Relaxed surfaces of BiMoO4 (Pnna)

Miller indices refer to the conventional cell with roughly a = 5.6 Å, b = 11.7 Å, c = 4.9 Å. A slab's termination, or an adsorbate's site, needn't be the most stable one. Unless it was free, the lattice is the bulk crystal's, which may come from another functional.

A (001) slab (12 Bi, 12 Mo and 48 O atoms, net moment 11.6 μB), relaxed in r2SCAN with the first 32 atoms held:
72
Lattice="5.5793 0 0 0 11.8581 0 0 0 29.33" pbc="T T F"
O 5.093 4.786 11.756
O 3.276 7.072 11.756
O 0.807 2.408 12.199
O 3.597 2.408 12.222
O 1.983 9.451 12.199
O 4.772 9.451 12.222
O 2.303 4.786 12.665
O 0.486 7.072 12.665
Bi 4.184 5.929 13.306
Mo 2.124 2.965 13.438
Mo 0.666 8.894 13.438
Bi 4.184 0 13.569
O 2.303 1.143 14.21
O 0.486 10.715 14.21
O 0.807 3.522 14.677
O 3.597 3.522 14.653
O 1.983 8.337 14.677
O 4.772 8.337 14.653
O 5.093 1.143 15.12
O 3.276 10.715 15.12
Bi 1.395 0 15.761
Mo 4.913 2.965 15.892
Mo 3.456 8.894 15.892
Bi 1.395 5.929 16.024
O 5.093 4.786 16.665
O 3.276 7.072 16.665
O 0.807 2.408 17.108
O 3.597 2.408 17.131
O 1.983 9.451 17.108
O 4.772 9.451 17.131
O 2.303 4.786 17.574
O 0.486 7.072 17.574
O 2.109 9.654 7.089
O 2.229 3.292 7.184
O 0.575 7.274 7.647
O 4.771 9.475 7.573
Bi 4.053 7.486 7.961
Mo 1.019 9.021 8.228
Bi 4.335 11.554 8.556
Mo 2.19 2.957 8.845
O 2.256 1.159 9.165
O 0.562 10.646 9.359
O 0.74 3.68 9.61
O 3.611 3.693 9.623
O 2.198 8.341 9.591
O 4.822 8.069 9.823
O 5.171 1.126 10.144
O 3.321 10.721 10.175
Bi 1.42 11.828 10.865
Mo 4.932 2.902 11.047
Mo 3.473 8.876 11.036
Bi 1.346 5.956 11.107
Bi 4.234 5.902 18.223
Mo 2.106 2.982 18.294
Mo 0.647 8.956 18.283
Bi 4.159 0.03 18.465
O 2.258 1.137 19.155
O 0.408 10.732 19.186
O 0.757 3.789 19.507
O 3.381 3.517 19.739
O 1.968 8.166 19.707
O 4.839 8.178 19.72
O 5.018 1.212 19.971
O 3.323 10.699 20.165
Mo 3.389 8.901 20.485
Bi 1.244 0.304 20.774
Mo 4.561 2.838 21.102
Bi 1.527 4.372 21.369
O 5.004 4.584 21.683
O 0.809 2.383 21.757
O 3.35 8.566 22.146
O 3.47 2.204 22.241

A (001) slab (12 Bi, 12 Mo and 48 O atoms, net moment 11.7 μB), relaxed in r2SCAN with the first 36 atoms held:
72
Lattice="5.5793 0 0 0 11.8581 0 0 0 30.4142" pbc="T T F"
Bi 4.184 5.929 11.936
Mo 2.124 2.965 12.067
Mo 0.666 8.894 12.067
Bi 4.184 0 12.199
O 2.303 1.143 12.84
O 0.486 10.715 12.84
O 0.807 3.522 13.306
O 3.597 3.522 13.283
O 1.983 8.337 13.306
O 4.772 8.337 13.283
O 5.093 1.143 13.749
O 3.276 10.715 13.749
Bi 1.395 0 14.391
Mo 4.913 2.965 14.522
Mo 3.456 8.894 14.522
Bi 1.395 5.929 14.653
O 5.093 4.786 15.295
O 3.276 7.072 15.295
O 0.807 2.408 15.737
O 1.983 9.451 15.737
O 3.597 2.408 15.761
O 4.772 9.451 15.761
O 2.303 4.786 16.204
O 0.486 7.072 16.204
Bi 4.184 5.929 16.845
Mo 2.124 2.965 16.976
Mo 0.666 8.894 16.976
Bi 4.184 0 17.108
O 2.303 1.143 17.749
O 0.486 10.715 17.749
O 0.807 3.522 18.215
O 3.597 3.522 18.192
O 1.983 8.337 18.215
O 4.772 8.337 18.192
O 5.093 1.143 18.658
O 3.276 10.715 18.658
Bi 4.184 0 7.273
O 2.652 1.041 8.193
O 0.137 10.817 8.193
O 3.941 3.825 8.457
O 4.428 8.033 8.457
O 5.381 1.543 8.565
O 2.988 10.315 8.565
Bi 1.395 0 9.46
Mo 4.799 2.943 9.633
Mo 3.57 8.915 9.633
Bi 1.395 5.929 9.776
O 5.244 4.694 10.498
O 3.124 7.164 10.498
O 0.955 2.484 10.655
O 1.834 9.374 10.655
O 3.67 2.273 10.832
O 4.699 9.585 10.832
O 2.387 4.784 11.229
O 0.402 7.074 11.229
Bi 1.395 0 19.275
Mo 4.928 2.953 19.37
Bi 1.395 5.929 19.422
Mo 3.441 8.905 19.37
O 5.144 4.819 20.277
O 3.225 7.04 20.277
O 3.525 2.182 20.748
O 4.844 9.676 20.748
O 0.644 2.244 20.923
O 2.146 9.614 20.923
O 2.272 4.752 21.178
O 0.517 7.106 21.178
Mo 2.154 2.929 21.582
Mo 0.636 8.929 21.582
Bi 4.184 5.929 21.736
O 2.267 2.679 23.254
O 0.523 9.179 23.254

A (011) slab (12 Bi, 12 Mo and 48 O atoms, net moment 11.5 μB), relaxed in r2SCAN with the first 28 atoms held:
72
Lattice="5.5793 0 0 0 12.834 0 0 0 28.2084" pbc="T T F"
O 1.983 4.882 11.847
O 4.772 4.891 11.826
O 0.807 11.308 11.826
O 3.597 11.299 11.847
Bi 1.395 2.142 12.171
Bi 4.184 8.559 12.171
O 5.093 0.841 12.326
O 0.486 7.258 12.326
O 2.303 0.493 13.166
O 3.276 2.953 13.201
Mo 3.456 4.932 13.183
O 3.276 6.91 13.166
O 2.303 9.37 13.201
Mo 2.124 11.349 13.183
O 0.486 2.605 14.041
O 5.093 9.022 14.041
Bi 4.184 1.304 14.196
Bi 1.395 7.721 14.196
O 1.983 4.981 14.519
O 4.772 4.972 14.541
O 0.807 11.389 14.541
O 3.597 11.398 14.519
Mo 0.666 3.993 15.451
Mo 4.913 10.41 15.451
O 1.983 3.004 16.383
O 4.772 3.013 16.361
O 0.807 9.43 16.361
O 3.597 9.421 16.383
O 1.946 0.648 7.201
O 3.634 7.065 7.2
Bi 1.285 3.645 7.657
Bi 4.293 10.064 7.656
O 5.078 2.618 7.811
O 0.501 9.038 7.808
O 3.387 4.896 8.845
O 2.193 11.313 8.845
Mo 2.113 0.273 8.864
Mo 3.467 6.689 8.863
O 2.279 2.442 9.029
O 3.3 8.859 9.028
O 0.507 4.581 9.417
O 5.071 10.999 9.417
Bi 4.27 2.935 9.681
Bi 1.309 9.351 9.679
O 3.696 0.542 9.817
O 1.883 6.958 9.813
O 0.704 0.58 9.965
O 4.875 6.997 9.965
Mo 0.65 5.739 10.932
Mo 4.93 12.156 10.932
Bi 1.385 0.2 16.573
Bi 4.195 6.616 16.573
O 0.48 5.417 16.919
O 5.099 11.834 16.919
Mo 3.429 3.041 17.633
Mo 2.15 9.458 17.633
O 3.271 5.075 17.656
O 2.308 11.492 17.656
O 3.204 1.079 17.783
O 2.376 7.497 17.784
O 0.532 0.79 18.608
O 5.048 7.207 18.607
Bi 1.519 5.794 18.704
Bi 4.06 12.21 18.704
O 2.017 3.328 19.236
O 3.563 9.745 19.236
O 4.722 3.239 19.268
O 0.857 9.658 19.268
Mo 0.596 2.286 19.646
Mo 4.984 8.704 19.646
O 0.591 1.868 21.285
O 4.989 8.285 21.285

A (120) slab (12 Bi, 12 Mo and 48 O atoms, net moment 12 μB), relaxed in r2SCAN with the first 30 atoms held:
72
Lattice="4.9089 0 0 0 16.2828 0 0 0 28.5573" pbc="T T F"
Mo 1.227 6.943 11.762
O 2 12.636 11.818
O 4.897 14.583 12.041
O 0.012 8.358 12.453
O 2.909 10.305 12.676
Mo 3.682 15.998 12.732
O 0.455 5.74 13.141
O 2.443 7.547 13.216
O 2.443 1.023 13.309
Bi 3.813 4.285 13.263
Bi 3.55 12.426 13.263
O 0.455 2.83 13.385
Mo 3.682 8.855 13.794
O 2.909 14.548 13.849
O 0.012 0.211 14.073
O 4.897 10.27 14.485
O 2 12.216 14.708
Mo 1.227 1.627 14.764
O 4.454 7.652 15.173
O 2.466 9.459 15.248
O 2.466 2.935 15.341
Bi 1.096 6.197 15.294
Bi 1.359 14.338 15.294
O 4.454 4.742 15.416
Mo 1.227 10.767 15.825
O 2 0.177 15.881
O 4.897 2.123 16.104
O 0.012 12.182 16.516
O 2.909 14.128 16.739
Mo 3.682 3.538 16.795
O 4.082 12.027 7.382
O 4.752 4.162 8.401
O 2.849 6.166 8.609
Mo 3.511 12.266 8.955
O 2.496 13.739 9.066
Bi 3.671 7.944 9.25
O 0.294 15.201 9.318
Bi 3.519 0.043 9.393
O 2.383 3.45 9.447
Mo 3.616 4.687 9.53
O 2.617 10.786 9.487
O 0.005 12.425 10.092
O 4.738 6.541 10.359
O 2.014 8.362 10.521
Mo 1.144 14.072 10.695
O 4.534 3.922 11.11
O 2.47 15.554 11.08
O 4.353 1.01 11.161
O 2.341 5.639 11.248
Bi 1.095 2.362 11.342
Bi 1.344 10.404 11.3
Bi 3.814 8.119 17.215
Bi 3.565 0.077 17.258
O 2.568 4.843 17.309
O 0.375 6.56 17.447
O 0.556 9.472 17.396
O 2.439 11.211 17.477
Mo 3.765 12.692 17.863
O 2.895 2.12 18.036
O 0.171 3.941 18.198
O 4.904 14.339 18.465
Mo 1.293 5.794 19.027
O 2.525 7.032 19.11
O 2.291 15.978 19.07
Bi 1.39 10.439 19.164
O 4.615 11.564 19.239
Bi 1.238 2.538 19.308
O 2.413 13.025 19.491
Mo 1.398 14.498 19.602
O 2.06 4.316 19.948
O 0.157 6.319 20.157
O 0.827 14.737 21.175

A (121) slab (16 Bi, 16 Mo and 64 O atoms, net moment 15.9 μB), relaxed in r2SCAN with the first 42 atoms held:
96
Lattice="7.4314 0 0 -0.9462 13.9623 0 0 0 27.8976" pbc="T T F"
O 5.145 10.059 11.439
O 1.969 4.448 11.63
O 4.329 12.785 11.558
Mo 0.163 4.889 11.975
Mo 3.878 4.889 11.975
O 5.685 5.394 12.218
Bi 6.606 1.196 12.3
O 0.538 6.805 12.343
Bi 6.133 8.178 12.3
O 0.408 9.446 12.425
Bi 2.717 1.092 12.468
Bi 2.244 8.073 12.468
O 2.692 10.857 12.55
Mo 0.784 11.362 12.793
Mo 4.499 11.362 12.793
O 6.408 11.803 13.138
O 4.048 3.466 13.21
O 3.233 6.192 13.328
O 1.429 13.152 13.362
O 1.011 1.765 13.55
O 0.333 4.412 13.798
O 4.802 9.893 14.1
O 4.124 12.54 14.348
O 3.706 1.153 14.535
O 1.902 8.113 14.569
O 1.087 10.84 14.688
O 6.158 2.502 14.76
Mo 0.636 2.943 15.105
Mo 4.351 2.943 15.105
O 2.443 3.448 15.348
Bi 2.891 6.232 15.43
Bi 2.418 13.213 15.43
O 4.727 4.859 15.473
Bi 6.433 6.128 15.598
O 4.597 7.501 15.555
Bi 5.96 13.109 15.598
O -0.55 8.911 15.68
Mo 1.257 9.416 15.923
Mo 4.972 9.416 15.923
O 0.806 1.52 16.34
O 3.166 9.857 16.268
O -0.01 4.247 16.458
O 0.074 7.35 7.382
O 4.926 0.077 7.997
O 2.762 5.5 8.261
O 0.827 12.239 8.294
O 0.828 1.004 8.542
O 5.3 6.478 8.724
O 3.807 8.771 8.745
Mo -0.133 6.948 9
Mo 3.572 6.973 9.115
Bi 1.586 10.523 9.292
O 3.491 11.457 9.33
Bi 5.877 2.998 9.401
Bi 2.027 3.874 9.375
Bi 5.357 10.26 9.355
O 5.893 12.791 9.496
Mo 0.16 13.545 9.463
O 1.637 7.469 9.606
Mo 3.866 13.431 9.569
O 0.141 5.11 9.741
O 2.046 13.854 10.044
O 6.543 8.322 10.13
O 4.111 3.827 10.231
O 5.378 1.226 10.393
O 3.773 6.638 10.868
O 0.675 11.627 10.857
O 6.989 3.053 11.227
O 0.829 0.395 11.254
O 4.306 13.91 16.643
O 5.578 11.252 16.671
O 4.46 2.679 17.041
O 1.362 7.668 17.03
O -0.243 13.08 17.504
O 1.024 10.478 17.666
O 6.024 5.983 17.768
O 3.089 0.451 17.854
O 4.994 9.195 18.157
Mo 1.269 0.875 18.329
O 3.497 6.836 18.291
Mo 4.975 0.76 18.435
O 6.674 1.514 18.402
Bi -0.222 4.046 18.542
Bi 3.108 10.431 18.523
Bi -0.742 11.307 18.497
O 1.644 2.849 18.568
Bi 3.549 3.782 18.605
Mo 1.563 7.333 18.782
Mo 5.268 7.357 18.898
O 1.328 5.534 19.153
O -0.165 7.827 19.174
O 4.307 13.301 19.356
O 4.308 2.066 19.604
O 2.373 8.805 19.636
O 1.155 0.266 19.9
O 5.061 6.955 20.515
